Relaxed structures from a DFT study of Fe on Ga's site at the Ga core of the 30° Shockley partial in GaAs (F-43m)

They can include metastable forms and reference structures, such as a clean host or a free molecule. Learned potentials proposed many of the starting structures, and made any amorphous part.

The defect in the perfect supercell (As288FeGa287, net moment 5 μB), relaxed in r2SCAN:
576
Lattice="20.8284 -19.6372 0 20.8284 19.6372 0 0 0 16.0337" pbc="T T T"
As 20.828 -17.183 0
Ga 23.143 -16.365 0
As 16.2 -13.91 0
As 23.143 -13.91 0
Ga 18.514 -13.091 0
Ga 25.457 -13.092 0
As 11.572 -10.637 0
As 18.514 -10.637 0
As 25.457 -10.637 0
Ga 13.886 -9.819 0
Ga 20.828 -9.818 0
Ga 27.771 -9.819 0
As 13.886 -7.364 0
As 20.829 -7.364 0
As 27.77 -7.365 0
Ga 9.257 -6.546 0
Ga 16.2 -6.546 0
Ga 23.143 -6.545 0
As 9.257 -4.091 0
As 16.2 -4.091 0
As 23.143 -4.091 0
As 37.025 -4.093 -0.002
Ga 4.629 -3.273 0
Ga 11.571 -3.273 0
Ga 18.514 -3.273 0
Ga 25.457 -3.273 -0.001
As 4.629 -0.818 0
As 11.572 -0.818 0
As 18.514 -0.818 0
As 25.457 -0.818 0
As 32.4 -0.817 0
As 39.342 -0.819 0
Ga 0 -0.001 0
Ga 6.943 0 0
Ga 13.886 0 0
Ga 20.829 0 0
Ga 27.772 0 0
Ga 34.714 0.001 0
As 6.943 2.455 0
As 13.886 2.455 0
As 20.829 2.455 0
As 27.771 2.454 0
As 34.714 2.455 0
Ga 9.258 3.273 0
Ga 16.2 3.273 -0.001
Ga 23.143 3.273 0
Ga 30.085 3.273 0
Ga 37.029 3.273 0
As 9.258 5.728 0
As 16.2 5.728 -0.001
As 23.143 5.727 0
As 30.086 5.727 0
Ga 11.572 6.549 -0.001
Ga 18.514 6.546 0
Ga 25.457 6.546 0
Ga 32.4 6.546 0
As 11.572 9.004 -0.002
As 18.514 9.001 -0.001
As 25.457 9 0
Ga 13.887 9.825 0.002
Ga 20.828 9.818 0
Ga 27.771 9.818 0
As 20.828 12.273 -0.001
As 27.771 12.273 0
Ga 16.194 13.088 0.002
Ga 23.142 13.092 0
As 23.143 15.546 0
Ga 18.511 16.363 -0.001
Ga 19.671 -16.364 2.004
As 19.672 -13.91 2.004
As 26.614 -13.91 2.004
Ga 15.043 -13.091 2.004
Ga 21.986 -13.091 2.004
As 15.043 -10.637 2.004
As 21.986 -10.637 2.004
As 28.929 -10.637 2.004
Ga 10.414 -9.819 2.004
Ga 17.357 -9.819 2.004
Ga 24.3 -9.819 2.004
As 10.414 -7.364 2.004
As 17.357 -7.364 2.004
As 24.301 -7.364 2.004
As 31.245 -7.364 2.001
Ga 12.729 -6.546 2.004
Ga 19.672 -6.545 2.004
Ga 26.615 -6.545 2.005
Ga 33.562 -6.549 2.001
As 5.786 -4.091 2.004
As 12.729 -4.091 2.004
As 19.672 -4.091 2.004
As 26.615 -4.091 2.004
As 33.557 -4.093 2.001
Ga 8.1 -3.273 2.004
Ga 15.043 -3.273 2.004
Ga 21.986 -3.273 2.004
Ga 28.93 -3.274 2.002
Ga 35.87 -3.274 2.003
As 1.157 -0.818 2.004
As 8.1 -0.818 2.004
As 15.043 -0.818 2.004
As 21.986 -0.818 2.004
As 28.928 -0.819 2.004
As 35.871 -0.819 2.004
Ga 3.471 0 2.004
Ga 10.414 0 2.004
Ga 17.357 0 2.004
Ga 24.3 0 2.004
Ga 31.242 -0.001 2.005
Ga 38.185 0 2.004
As 3.472 2.454 2.004
As 10.414 2.455 2.004
As 17.357 2.455 2.004
As 24.3 2.455 2.004
As 31.243 2.454 2.004
As 38.186 2.455 2.004
Ga 5.786 3.273 2.004
Ga 12.728 3.273 2.004
Ga 19.671 3.273 2.004
Ga 26.614 3.273 2.004
Ga 33.557 3.273 2.005
As 12.728 5.728 2.003
As 19.672 5.727 2.004
As 26.614 5.727 2.004
As 33.557 5.728 2.004
Ga 8.1 6.546 2.004
Ga 15.042 6.545 2.003
Ga 21.986 6.546 2.004
Ga 28.928 6.545 2.004
As 15.044 9 2.005
As 21.986 9 2.004
As 28.928 9 2.004
Ga 10.415 9.82 2.003
Ga 17.357 9.818 2.004
Ga 24.3 9.819 2.004
As 17.358 12.273 2.005
As 24.299 12.273 2.004
Ga 19.672 13.092 2.003
Ga 26.614 13.091 2.004
As 19.671 15.546 2.004
Ga 21.985 16.364 2.004
As 20.829 -17.183 4.008
Ga 23.143 -16.364 4.008
As 16.2 -13.91 4.008
As 23.143 -13.91 4.008
Ga 18.514 -13.091 4.008
Ga 25.457 -13.091 4.008
As 11.571 -10.637 4.008
As 18.514 -10.637 4.008
As 25.457 -10.637 4.008
Ga 13.886 -9.819 4.008
Ga 20.828 -9.818 4.008
Ga 27.772 -9.819 4.008
As 13.886 -7.364 4.008
As 20.829 -7.364 4.008
As 27.773 -7.364 4.008
Ga 9.257 -6.546 4.008
Ga 16.2 -6.546 4.008
Ga 23.144 -6.546 4.008
Ga 30.087 -6.546 4.006
As 9.257 -4.091 4.008
As 16.2 -4.091 4.008
As 23.143 -4.091 4.008
As 30.086 -4.092 4.008
As 37.028 -4.091 4.008
Ga 4.628 -3.273 4.008
Ga 11.571 -3.273 4.008
Ga 18.514 -3.273 4.008
Ga 25.458 -3.273 4.008
Ga 32.401 -3.274 4.006
As 4.628 -0.818 4.008
As 11.571 -0.818 4.008
As 18.514 -0.818 4.008
As 25.457 -0.818 4.008
As 32.401 -0.819 4.008
As 39.343 -0.818 4.008
Ga 0 0 4.008
Ga 6.943 0 4.008
Ga 13.886 0 4.008
Ga 20.828 0 4.008
Ga 27.772 -0.001 4.008
Ga 34.715 0 4.008
As 6.943 2.455 4.008
As 13.885 2.455 4.008
As 20.828 2.455 4.008
As 27.772 2.454 4.008
As 34.714 2.454 4.008
Ga 9.257 3.273 4.008
Ga 16.2 3.273 4.008
Ga 23.143 3.273 4.008
Ga 30.086 3.272 4.008
Ga 37.028 3.273 4.008
As 9.257 5.728 4.008
As 16.2 5.728 4.008
As 23.143 5.727 4.008
As 30.086 5.727 4.008
Ga 11.571 6.546 4.008
Ga 18.514 6.546 4.008
Ga 25.457 6.546 4.008
Ga 32.4 6.546 4.008
As 11.571 9.001 4.008
As 18.515 9 4.008
As 25.457 9 4.008
Ga 13.886 9.818 4.009
Ga 20.829 9.819 4.008
Ga 27.771 9.818 4.008
As 13.887 12.273 4.01
As 20.828 12.273 4.008
As 27.771 12.273 4.008
Ga 16.2 13.091 4.009
Ga 23.142 13.092 4.008
As 23.142 15.546 4.008
Ga 18.514 16.364 4.008
Ga 19.671 -16.364 6.013
As 19.671 -13.91 6.013
As 26.614 -13.91 6.013
Ga 15.043 -13.091 6.013
Ga 21.986 -13.091 6.013
As 15.043 -10.637 6.013
As 21.986 -10.637 6.013
As 28.929 -10.637 6.013
Ga 10.414 -9.819 6.013
Ga 17.357 -9.819 6.013
Ga 24.3 -9.818 6.013
As 10.414 -7.364 6.013
As 17.358 -7.364 6.013
As 24.301 -7.364 6.013
As 31.242 -7.364 6.013
Ga 12.728 -6.546 6.013
Ga 19.672 -6.545 6.013
Ga 26.616 -6.546 6.013
Ga 33.555 -6.544 6.013
As 5.785 -4.091 6.013
As 12.729 -4.091 6.013
As 19.672 -4.091 6.013
As 26.615 -4.091 6.013
As 33.557 -4.091 6.013
Ga 8.1 -3.273 6.013
Ga 15.043 -3.273 6.013
Ga 21.986 -3.273 6.013
Ga 28.929 -3.273 6.013
Ga 35.872 -3.273 6.013
As 1.157 -0.818 6.013
As 8.1 -0.818 6.013
As 15.043 -0.818 6.013
As 21.986 -0.818 6.013
As 28.929 -0.819 6.013
As 35.871 -0.819 6.013
Ga 3.471 0 6.013
Ga 10.414 0 6.013
Ga 17.357 0.001 6.013
Ga 24.3 0 6.013
Ga 31.243 -0.001 6.013
Ga 38.185 0 6.013
As 3.472 2.455 6.013
As 10.414 2.455 6.013
As 17.357 2.455 6.013
As 24.3 2.454 6.013
As 31.243 2.454 6.013
As 38.185 2.455 6.013
Ga 5.786 3.273 6.013
Ga 12.728 3.273 6.013
Ga 19.671 3.273 6.013
Ga 26.615 3.272 6.013
Ga 33.557 3.273 6.013
As 12.728 5.728 6.013
As 19.671 5.727 6.013
As 26.614 5.727 6.013
As 33.557 5.727 6.013
Ga 8.1 6.546 6.013
Ga 15.043 6.545 6.013
Ga 21.986 6.546 6.013
Ga 28.929 6.545 6.013
As 15.043 9 6.013
As 21.986 9 6.013
As 28.929 9 6.013
Ga 10.415 9.818 6.013
Ga 17.357 9.818 6.013
Ga 24.3 9.819 6.013
As 17.358 12.273 6.013
As 24.299 12.273 6.013
Ga 19.672 13.092 6.013
Ga 26.614 13.091 6.013
As 19.671 15.546 6.013
Ga 21.985 16.364 6.013
As 20.829 -17.183 8.017
Ga 23.143 -16.364 8.017
As 16.2 -13.91 8.017
As 23.143 -13.91 8.017
Ga 18.514 -13.091 8.017
Ga 25.457 -13.091 8.017
As 11.571 -10.637 8.017
As 18.514 -10.637 8.017
As 25.457 -10.637 8.017
Ga 13.886 -9.819 8.017
Ga 20.828 -9.818 8.017
Ga 27.772 -9.819 8.017
As 13.886 -7.364 8.017
As 20.829 -7.364 8.017
As 27.773 -7.364 8.017
Ga 9.257 -6.546 8.017
Ga 16.2 -6.546 8.017
Ga 23.144 -6.546 8.017
Ga 30.087 -6.546 8.019
As 9.257 -4.091 8.017
As 16.2 -4.091 8.017
As 23.143 -4.091 8.017
As 30.086 -4.092 8.017
As 37.028 -4.091 8.017
Ga 4.628 -3.273 8.017
Ga 11.571 -3.273 8.017
Ga 18.514 -3.273 8.017
Ga 25.458 -3.273 8.017
Ga 32.401 -3.275 8.019
As 4.629 -0.818 8.017
As 11.571 -0.818 8.017
As 18.514 -0.818 8.017
As 25.457 -0.818 8.017
As 32.401 -0.819 8.017
As 39.342 -0.818 8.017
Ga 0 0 8.017
Ga 6.943 0 8.017
Ga 13.886 0 8.017
Ga 20.829 0 8.017
Ga 27.772 -0.001 8.017
Ga 34.714 0 8.017
As 6.943 2.454 8.017
As 13.886 2.455 8.017
As 20.829 2.455 8.017
As 27.772 2.454 8.017
As 34.714 2.454 8.017
Ga 9.257 3.273 8.017
Ga 16.2 3.273 8.017
Ga 23.143 3.273 8.017
Ga 30.086 3.272 8.017
Ga 37.028 3.273 8.017
As 9.257 5.728 8.017
As 16.2 5.728 8.017
As 23.143 5.727 8.017
As 30.086 5.727 8.017
Ga 11.571 6.546 8.017
Ga 18.514 6.545 8.017
Ga 25.457 6.546 8.017
Ga 32.4 6.546 8.017
As 11.571 9.001 8.017
As 18.515 9 8.017
As 25.457 9 8.017
Ga 13.886 9.818 8.016
Ga 20.829 9.819 8.017
Ga 27.771 9.819 8.017
As 13.886 12.273 8.015
As 20.828 12.273 8.017
As 27.771 12.273 8.017
Ga 16.2 13.092 8.016
Ga 23.142 13.092 8.017
As 23.142 15.546 8.017
Ga 18.514 16.364 8.017
Ga 19.671 -16.364 10.021
As 19.672 -13.91 10.021
As 26.614 -13.91 10.021
Ga 15.043 -13.091 10.021
Ga 21.986 -13.091 10.021
As 15.043 -10.637 10.021
As 21.986 -10.637 10.021
As 28.929 -10.637 10.021
Ga 10.414 -9.819 10.021
Ga 17.357 -9.819 10.021
Ga 24.3 -9.819 10.021
As 10.414 -7.364 10.021
As 17.357 -7.364 10.021
As 24.3 -7.364 10.021
As 31.244 -7.364 10.024
Ga 12.729 -6.546 10.021
Ga 19.672 -6.546 10.021
Ga 26.615 -6.545 10.02
Ga 33.562 -6.549 10.024
As 5.786 -4.091 10.021
As 12.729 -4.091 10.021
As 19.672 -4.091 10.021
As 26.615 -4.091 10.021
As 33.557 -4.093 10.024
Ga 8.1 -3.273 10.021
Ga 15.043 -3.273 10.021
Ga 21.986 -3.273 10.021
Ga 28.93 -3.274 10.023
Ga 35.87 -3.274 10.022
As 1.157 -0.818 10.021
As 8.1 -0.818 10.021
As 15.043 -0.818 10.021
As 21.986 -0.818 10.021
As 28.928 -0.819 10.021
As 35.871 -0.819 10.021
Ga 3.471 0 10.021
Ga 10.414 0 10.021
Ga 17.357 0 10.021
Ga 24.3 0 10.021
Ga 31.242 -0.001 10.02
Ga 38.185 0 10.021
As 3.472 2.454 10.021
As 10.414 2.455 10.021
As 17.357 2.455 10.021
As 24.3 2.454 10.021
As 31.243 2.454 10.021
As 38.186 2.455 10.021
Ga 5.786 3.273 10.021
Ga 12.728 3.273 10.021
Ga 19.671 3.273 10.021
Ga 26.614 3.273 10.021
Ga 33.557 3.273 10.021
As 12.728 5.728 10.021
As 19.672 5.727 10.021
As 26.614 5.727 10.021
As 33.557 5.727 10.021
Ga 8.1 6.546 10.021
Ga 15.042 6.545 10.022
Ga 21.986 6.546 10.021
Ga 28.928 6.545 10.021
As 15.044 9 10.02
As 21.986 9 10.021
As 28.929 9 10.021
Ga 10.415 9.82 10.022
Ga 17.358 9.818 10.021
Ga 24.3 9.819 10.021
As 17.358 12.273 10.02
As 24.3 12.273 10.021
Ga 19.672 13.092 10.022
Ga 26.614 13.091 10.021
As 19.671 15.546 10.021
Ga 21.985 16.364 10.021
As 20.828 -17.183 12.025
Ga 23.142 -16.365 12.025
As 16.2 -13.91 12.025
As 23.143 -13.91 12.025
Ga 18.514 -13.091 12.025
Ga 25.457 -13.092 12.025
As 11.572 -10.637 12.025
As 18.514 -10.637 12.025
As 25.457 -10.637 12.025
Ga 13.886 -9.819 12.025
Ga 20.828 -9.819 12.025
Ga 27.771 -9.819 12.025
As 13.886 -7.364 12.025
As 20.829 -7.364 12.025
As 27.77 -7.365 12.025
Ga 9.257 -6.546 12.025
Ga 16.2 -6.546 12.025
Ga 23.143 -6.546 12.025
Ga 30.086 -6.549 12.031
As 9.257 -4.091 12.025
As 16.2 -4.091 12.025
As 23.143 -4.091 12.025
As 30.088 -4.093 12.027
As 37.025 -4.093 12.027
Ga 4.629 -3.273 12.025
Ga 11.571 -3.273 12.025
Ga 18.514 -3.273 12.025
Ga 25.457 -3.273 12.025
Ga 32.403 -3.272 12.031
As 4.629 -0.818 12.025
As 11.572 -0.818 12.025
As 18.514 -0.818 12.025
As 25.457 -0.818 12.025
As 32.4 -0.816 12.025
As 39.342 -0.819 12.025
Ga 0 -0.001 12.025
Ga 6.943 0 12.025
Ga 13.886 0 12.025
Ga 20.829 0 12.025
Ga 27.772 0 12.025
Ga 34.714 0 12.025
As 6.943 2.455 12.025
As 13.886 2.455 12.025
As 20.829 2.455 12.025
As 27.771 2.454 12.025
As 34.714 2.455 12.025
Ga 9.258 3.273 12.025
Ga 16.2 3.273 12.025
Ga 23.143 3.273 12.025
Ga 30.085 3.273 12.025
Ga 37.029 3.273 12.025
As 9.258 5.728 12.025
As 16.2 5.728 12.026
As 23.143 5.727 12.025
As 30.086 5.727 12.025
Ga 11.572 6.549 12.026
Ga 18.514 6.546 12.025
Ga 25.457 6.546 12.025
Ga 32.4 6.546 12.025
As 11.572 9.004 12.027
As 18.514 9 12.026
As 25.457 9 12.025
Ga 13.887 9.825 12.023
Ga 20.828 9.818 12.025
Ga 27.771 9.818 12.025
As 13.873 12.282 12.047
As 20.828 12.273 12.026
As 27.771 12.273 12.025
Ga 16.194 13.088 12.023
Ga 23.142 13.092 12.025
As 23.143 15.546 12.025
Ga 18.511 16.363 12.026
Ga 19.671 -16.365 14.03
As 19.671 -13.91 14.029
As 26.614 -13.909 14.029
Ga 15.043 -13.091 14.03
Ga 21.985 -13.092 14.03
As 15.043 -10.637 14.03
As 21.985 -10.637 14.03
As 28.927 -10.637 14.029
Ga 10.414 -9.819 14.03
Ga 17.357 -9.818 14.03
Ga 24.299 -9.819 14.03
Ga 31.239 -9.812 14.029
As 10.414 -7.364 14.03
As 17.357 -7.364 14.029
As 24.299 -7.364 14.03
As 31.267 -7.355 14.029
Ga 12.729 -6.546 14.03
Ga 19.672 -6.545 14.03
Ga 26.614 -6.546 14.029
Fe 33.556 -6.546 14.029
As 5.786 -4.091 14.029
As 12.729 -4.091 14.03
As 19.671 -4.091 14.029
As 26.615 -4.091 14.029
As 33.557 -4.117 14.029
Ga 8.1 -3.273 14.03
Ga 15.043 -3.273 14.03
Ga 21.986 -3.273 14.029
Ga 28.93 -3.274 14.029
Ga 35.864 -3.272 14.029
As 1.157 -0.818 14.029
As 8.1 -0.818 14.029
As 15.043 -0.818 14.029
As 21.986 -0.818 14.029
As 28.929 -0.819 14.029
As 35.871 -0.817 14.029
Ga 3.472 0 14.03
Ga 10.414 0 14.03
Ga 17.357 0 14.03
Ga 24.3 0 14.029
Ga 31.242 0 14.03
Ga 38.187 -0.001 14.029
As 3.472 2.455 14.029
As 10.415 2.455 14.029
As 17.357 2.455 14.029
As 24.3 2.454 14.029
As 31.243 2.455 14.03
As 38.185 2.454 14.029
Ga 5.786 3.273 14.029
Ga 12.729 3.274 14.029
Ga 19.672 3.273 14.029
Ga 26.614 3.273 14.03
Ga 33.557 3.273 14.03
As 12.729 5.729 14.029
As 19.671 5.727 14.029
As 26.614 5.727 14.029
As 33.557 5.728 14.03
Ga 8.101 6.545 14.029
Ga 15.042 6.549 14.029
Ga 21.986 6.546 14.03
Ga 28.928 6.545 14.03
As 15.041 9.004 14.029
As 21.986 9 14.03
As 28.929 9 14.03
Ga 17.356 9.82 14.029
Ga 24.3 9.818 14.03
As 17.354 12.274 14.029
As 24.3 12.273 14.029
Ga 19.668 13.091 14.03
Ga 26.614 13.091 14.03
As 19.67 15.546 14.029
Ga 21.985 16.364 14.029
Ga 30.086 -6.549 16.028
As 30.088 -4.093 16.032
Ga 32.403 -3.273 16.028
As 13.873 12.282 16.012
